Relaxed surfaces of AlCu9 (Pbcm)

Miller indices refer to the conventional cell with roughly a = 25.5 Å, b = 4.4 Å, c = 4.2 Å. A slab's termination, or an adsorbate's site, needn't be the most stable one. Unless it was free, the lattice is the bulk crystal's, which may come from another functional.

A (100) slab (4 Al and 36 Cu atoms), relaxed in PBEsol:
40
Lattice="4.1697 0 0 0 4.3827 0 0 0 37.9916" pbc="T T F"
Al 1.042 0.262 7.058
Al 3.127 1.929 7.058
Cu 1.042 2.537 8.322
Cu 3.127 4.037 8.322
Cu 1.042 0.367 9.623
Cu 3.127 1.824 9.623
Cu 1.042 2.564 10.872
Cu 3.127 4.01 10.872
Cu 1.042 0.373 12.126
Cu 3.127 1.818 12.126
Cu 1.042 2.566 13.377
Cu 3.127 4.008 13.377
Cu 1.042 0.376 14.623
Cu 3.127 1.816 14.623
Cu 1.042 2.568 15.876
Cu 3.127 4.006 15.876
Cu 1.042 0.378 17.12
Cu 3.127 1.813 17.12
Cu 1.042 2.569 18.371
Cu 3.127 4.005 18.371
Cu 1.042 0.378 19.62
Cu 3.127 1.814 19.62
Cu 1.042 2.569 20.871
Cu 3.127 4.005 20.871
Cu 1.042 0.377 22.116
Cu 3.127 1.814 22.116
Cu 1.042 2.567 23.368
Cu 3.127 4.007 23.368
Cu 1.042 0.375 24.614
Cu 3.127 1.817 24.614
Cu 1.042 2.565 25.865
Cu 3.127 4.01 25.865
Cu 1.042 0.372 27.12
Cu 3.127 1.819 27.12
Cu 1.042 2.559 28.369
Cu 3.127 4.016 28.369
Cu 1.042 0.346 29.669
Cu 3.127 1.846 29.669
Al 1.042 2.453 30.934
Al 3.127 4.121 30.934

A (100) slab with Cu20 beyond the crystal's formula (6 Al and 74 Cu atoms), relaxed in PBEsol:
80
Lattice="6.0493 0 0 0.3012 6.0418 0 0 0 37.9916" pbc="T T F"
Al 0.689 1.999 7.114
Al 4.094 2.455 7.095
Al 3.77 5.119 7.114
Cu 1.293 5.545 7.178
Cu 5.082 0.499 8.322
Cu 2.19 3.539 8.323
Cu 5.736 4.017 8.29
Cu 2.571 1.006 8.358
Cu 0.602 2.024 9.646
Cu 4.159 2.517 9.631
Cu 3.791 5.031 9.646
Cu 1.281 5.534 9.638
Cu 5.067 0.505 10.868
Cu 2.574 1.009 10.874
Cu 2.195 3.524 10.869
Cu 5.75 4.031 10.866
Cu 0.602 2.013 12.136
Cu 4.166 2.524 12.13
Cu 3.779 5.032 12.136
Cu 1.288 5.541 12.125
Cu 5.062 0.499 13.37
Cu 2.577 1.013 13.371
Cu 2.188 3.519 13.371
Cu 5.755 4.035 13.37
Cu 0.598 2.008 14.626
Cu 4.166 2.524 14.623
Cu 3.775 5.028 14.626
Cu 1.292 5.546 14.621
Cu 5.06 0.498 15.871
Cu 2.578 1.014 15.87
Cu 2.187 3.519 15.871
Cu 5.753 4.034 15.87
Cu 0.599 2.009 17.124
Cu 4.165 2.523 17.123
Cu 3.774 5.03 17.125
Cu 1.29 5.544 17.122
Cu 5.06 0.497 18.37
Cu 2.577 1.013 18.368
Cu 2.186 3.519 18.369
Cu 5.753 4.034 18.369
Cu 0.598 2.008 19.623
Cu 4.164 2.522 19.622
Cu 3.774 5.029 19.624
Cu 1.29 5.544 19.621
Cu 5.06 0.498 20.869
Cu 2.576 1.012 20.867
Cu 2.186 3.518 20.869
Cu 5.751 4.033 20.867
Cu 0.597 2.008 22.121
Cu 4.164 2.523 22.12
Cu 3.773 5.028 22.122
Cu 1.29 5.543 22.121
Cu 5.058 0.496 23.37
Cu 2.576 1.013 23.365
Cu 2.185 3.518 23.369
Cu 5.753 4.033 23.366
Cu 0.596 2.007 24.621
Cu 4.163 2.522 24.621
Cu 3.774 5.029 24.621
Cu 1.289 5.543 24.621
Cu 5.063 0.501 25.866
Cu 2.571 1.01 25.856
Cu 2.185 3.518 25.861
Cu 5.748 4.029 25.856
Cu 0.601 2.011 27.126
Cu 4.156 2.517 27.123
Cu 3.776 5.032 27.118
Cu 1.283 5.537 27.123
Cu 2.56 1.011 28.345
Cu 5.749 4.018 28.346
Cu 5.069 0.508 28.354
Cu 2.191 3.525 28.361
Cu 3.779 5.036 29.634
Cu 0.615 2.025 29.701
Cu 4.161 2.503 29.669
Cu 1.268 5.543 29.669
Cu 5.058 0.497 30.813
Al 2.58 0.923 30.878
Al 2.256 3.587 30.897
Al 5.661 4.043 30.878

A (100) slab with Cu12 beyond the crystal's formula (6 Al and 66 Cu atoms), relaxed in PBEsol:
72
Lattice="4.1697 0 0 0 4.3827 0 0 0 58.4838" pbc="T T F"
Al 1.042 0.35 7.126
Cu 3.127 1.798 7.154
Cu 1.042 2.555 8.311
Cu 3.127 3.999 8.305
Cu 1.042 0.345 9.649
Cu 3.127 1.82 9.616
Cu 1.042 2.539 10.855
Cu 3.127 4.003 10.85
Cu 1.042 0.354 12.128
Cu 3.127 1.81 12.108
Cu 1.042 2.551 13.355
Cu 3.127 3.998 13.351
Cu 1.042 0.362 14.615
Cu 3.127 1.807 14.608
Cu 3.127 4 15.85
Cu 1.042 2.554 15.854
Cu 1.042 0.364 17.109
Cu 3.127 1.81 17.107
Cu 1.042 2.557 18.35
Cu 3.127 4.002 18.348
Cu 1.042 0.367 19.602
Cu 3.127 1.811 19.603
Cu 1.042 2.559 20.847
Cu 3.127 4.004 20.846
Cu 1.042 0.365 22.098
Cu 3.127 1.818 22.1
Cu 1.042 2.549 23.343
Cu 3.127 4.018 23.342
Cu 1.042 0.345 24.598
Cu 3.127 1.841 24.6
Cu 3.127 4.054 25.85
Cu 1.042 2.517 25.85
Cu 1.042 0.295 27.149
Cu 3.127 1.894 27.151
Al 1.042 2.419 28.387
Al 3.127 4.154 28.386
Al 1.042 0.229 30.098
Al 3.127 1.964 30.097
Cu 1.042 2.489 31.333
Cu 3.127 4.088 31.334
Cu 1.042 0.329 32.634
Cu 3.127 1.866 32.634
Cu 1.042 2.542 33.883
Cu 3.127 4.037 33.885
Cu 1.042 0.365 35.141
Cu 3.127 1.834 35.141
Cu 1.042 2.565 36.384
Cu 3.127 4.018 36.385
Cu 1.042 0.378 37.637
Cu 3.127 1.824 37.637
Cu 1.042 2.572 38.881
Cu 3.127 4.015 38.882
Cu 1.042 0.381 40.136
Cu 3.127 1.826 40.134
Cu 1.042 2.573 41.377
Cu 3.127 4.019 41.375
Cu 1.042 0.383 42.634
Cu 3.127 1.829 42.63
Cu 1.042 2.576 43.876
Cu 3.127 4.02 43.869
Cu 1.042 0.384 45.133
Cu 3.127 1.832 45.128
Cu 1.042 2.573 46.375
Cu 3.127 4.029 46.356
Cu 1.042 0.38 47.633
Cu 3.127 1.844 47.629
Cu 3.127 4.038 48.835
Cu 1.042 2.563 48.868
Cu 1.042 0.384 50.179
Cu 3.127 1.828 50.173
Cu 1.042 2.585 51.33
Al 3.127 4.033 51.357
